Relaxed structures: Fm-3m Cu(111) on P63/mmc Zr3Al3C5(0001)

7 cells of Cu(111) on 4 of Zr3Al3C5(0001), with [3-1-2] along [11-20]; the film is strained by +0.2% and +0.2% in the plane and +0.0% along its normal. The learned potential PET-MAD placed the film on the substrate, for up to three pairs of terminations. DFT then relaxed up to 6 Å on each side of the interface, with the rest of the substrate held and the rest of the film rigid, and the same atoms of each slab alone.

The interface (Al12C20Cu42Zr12), relaxed in r2SCAN+rVV10:
86
Lattice="6.6886 0 0 -3.3443 5.7924 0 0 0 38.4" pbc="T T F"
Al 1.669 2.894 6.972
Al 5.013 2.894 6.972
Al -0.003 5.79 6.972
Al 3.341 5.79 6.972
C 1.669 0.963 7.174
C 5.013 0.963 7.174
C -0.003 3.859 7.174
C 3.341 3.859 7.174
Al 1.674 0.967 9.139
Al 5.018 0.967 9.139
Al 0.002 3.863 9.139
Al 3.346 3.863 9.139
C 0.001 0.001 10.02
C 3.346 0.001 10.02
C -1.671 2.897 10.02
C 1.673 2.897 10.02
Zr 0 1.931 11.444
Zr 3.344 1.931 11.444
Zr -1.672 4.827 11.444
Zr 1.672 4.827 11.444
C 1.672 0.965 12.698
C 5.016 0.965 12.698
C 0 3.862 12.698
C 3.344 3.862 12.698
Zr 3.343 0.001 14.098
Zr 6.687 0 14.096
Zr -1.673 2.897 14.095
Zr 1.672 2.897 14.096
C 0 1.932 15.461
C 3.345 1.931 15.46
C -1.672 4.829 15.461
C 1.672 4.827 15.46
Zr 1.667 0.966 16.767
Zr 5.018 0.972 16.767
Zr 0.003 3.858 16.767
Zr 3.343 3.863 16.771
C 0.009 0.002 18.222
C 3.344 0.004 18.239
C 1.666 2.906 18.22
C 5.013 2.89 18.218
Al -0.001 1.934 19.066
Al 3.315 1.931 19.061
Al -1.653 4.806 19.062
Al 1.681 4.857 19.063
Cu 3.35 0.031 20.992
Cu 5.755 0.842 21.238
Cu 1.45 1.714 21.232
Cu -0.497 3.337 21.23
Cu 3.818 2.51 21.37
Cu 1.912 4.187 21.383
Cu -2.371 4.995 21.373
Cu 1.939 0.33 23.317
Cu 4.307 1.096 23.313
Cu 0.002 1.959 23.292
Cu 0.444 4.453 23.32
Cu 2.382 2.796 23.374
Cu -1.913 3.602 23.373
Cu 2.881 5.273 23.376
Cu 0.48 0.588 25.379
Cu 2.869 1.405 25.383
Cu 5.251 2.219 25.373
Cu 0.935 3.063 25.374
Cu 3.336 3.886 25.408
Cu -0.971 4.721 25.383
Cu 1.422 5.534 25.384
Cu 3.333 0.028 27.435
Cu 5.721 0.856 27.435
Cu 1.422 1.683 27.435
Cu 3.81 2.51 27.435
Cu -0.489 3.338 27.435
Cu 1.899 4.165 27.435
Cu -2.4 4.993 27.435
Cu 1.904 0.297 29.465
Cu 4.293 1.125 29.465
Cu -0.007 1.952 29.465
Cu 2.382 2.78 29.465
Cu -1.918 3.607 29.465
Cu 0.471 4.434 29.465
Cu 2.859 5.262 29.465
Cu 0.471 0.574 31.49
Cu 2.859 1.401 31.49
Cu 5.248 2.229 31.49
Cu 0.948 3.056 31.49
Cu 3.337 3.884 31.49
Cu -0.963 4.711 31.49
Cu 1.426 5.539 31.49

The strained slab of Fm-3m Cu(111) alone (Cu42), relaxed in r2SCAN+rVV10:
42
Lattice="6.6886 0 0 -3.3443 5.7924 0 0 0 24" pbc="T T F"
Cu 3.358 0.037 6.897
Cu 5.747 0.865 6.897
Cu 1.447 1.692 6.897
Cu 3.836 2.52 6.897
Cu -0.464 3.347 6.897
Cu 1.925 4.175 6.897
Cu -2.375 5.002 6.897
Cu 1.922 0.31 8.927
Cu 4.311 1.138 8.927
Cu 0.011 1.965 8.927
Cu 2.4 2.793 8.927
Cu -1.9 3.62 8.927
Cu 0.489 4.448 8.927
Cu 2.878 5.275 8.927
Cu 0.481 0.583 10.966
Cu 2.87 1.41 10.966
Cu 5.259 2.237 10.966
Cu 0.959 3.065 10.966
Cu 3.348 3.893 10.966
Cu -0.952 4.72 10.966
Cu 1.437 5.548 10.966
Cu 3.345 0.038 13.013
Cu 5.734 0.866 13.013
Cu 1.434 1.693 13.013
Cu 3.823 2.521 13.013
Cu -0.477 3.348 13.013
Cu 1.912 4.176 13.013
Cu -2.388 5.003 13.013
Cu 1.916 0.307 15.044
Cu 4.305 1.135 15.044
Cu 0.005 1.962 15.044
Cu 2.394 2.79 15.044
Cu -1.906 3.617 15.044
Cu 0.483 4.445 15.044
Cu 2.872 5.272 15.044
Cu 0.483 0.584 17.069
Cu 2.872 1.411 17.069
Cu 5.261 2.239 17.069
Cu 0.961 3.066 17.069
Cu 3.35 3.894 17.069
Cu -0.95 4.721 17.069
Cu 1.439 5.549 17.069

The interface (Al12C20Cu42Zr12), relaxed in r2SCAN+rVV10:
86
Lattice="6.6886 0 0 -3.3443 5.7924 0 0 0 38.4" pbc="T T F"
Al 0.001 1.932 7.163
Al 3.345 1.932 7.163
Al -1.671 4.829 7.163
Al 1.673 4.829 7.163
C 0.002 0 7.6
C 3.346 0 7.6
C -1.671 2.896 7.6
C 1.674 2.896 7.6
Zr 1.67 0.966 9.382
Zr 5.015 0.966 9.382
Zr -0.002 3.862 9.382
Zr 3.343 3.862 9.382
C -0.001 1.929 10.591
C 3.343 1.929 10.591
C -1.673 4.826 10.591
C 1.671 4.826 10.591
Zr 0 0 11.99
Zr 3.344 0 11.99
Zr -1.672 2.896 11.99
Zr 1.672 2.896 11.99
C 1.672 0.965 13.374
C 5.016 0.965 13.374
C 0 3.862 13.374
C 3.344 3.862 13.374
Zr -0.001 1.932 14.624
Zr 3.342 1.933 14.624
Zr -1.673 4.829 14.624
Zr 1.671 4.829 14.624
C 0.006 0.005 16.172
C 3.339 0 16.17
C -1.669 2.898 16.17
C 1.678 2.891 16.175
Al 1.674 0.965 16.908
Al 5.012 0.966 16.891
Al 0.006 3.86 16.896
Al 3.349 3.868 16.896
Al 6.679 0.009 18.89
C 5.009 0.967 18.878
Al -1.67 2.896 18.89
Al 1.685 2.902 18.895
C 0.01 3.854 18.894
C 3.352 3.873 18.896
Al 0.009 5.783 18.898
C 1.675 0.964 18.971
Cu 4.735 0.558 20.962
Cu 0.615 3.867 20.971
Cu 3.147 4.434 20.982
Cu 0.357 1.343 21.063
Cu 2.705 2.065 21.103
Cu -1.215 5.471 21.097
Cu -1.613 2.964 21.35
Cu 1.716 4.884 23.016
Cu 3.191 0.743 23.1
Cu 1.225 2.436 23.09
Cu -2.61 5.683 23.094
Cu 5.577 1.539 23.172
Cu 3.589 3.218 23.186
Cu -0.657 4.111 23.187
Cu 1.707 1.018 25.139
Cu 6.005 0.174 25.173
Cu 4.099 1.841 25.186
Cu -0.2 2.677 25.185
Cu 2.17 3.508 25.174
Cu -2.119 4.333 25.188
Cu 0.291 5.165 25.18
Cu 4.57 0.473 27.227
Cu 0.27 1.301 27.227
Cu 2.659 2.128 27.227
Cu -1.641 2.956 27.227
Cu 0.748 3.783 27.227
Cu 3.136 4.611 27.227
Cu -1.163 5.438 27.227
Cu 3.141 0.742 29.258
Cu 5.53 1.57 29.258
Cu 1.23 2.397 29.258
Cu 3.619 3.225 29.258
Cu -0.681 4.052 29.258
Cu 1.708 4.88 29.258
Cu -2.592 5.707 29.258
Cu 6.007 0.192 31.283
Cu 1.708 1.019 31.283
Cu 4.096 1.847 31.283
Cu -0.203 2.674 31.283
Cu 2.185 3.501 31.283
Cu -2.114 4.329 31.283
Cu 0.274 5.157 31.283
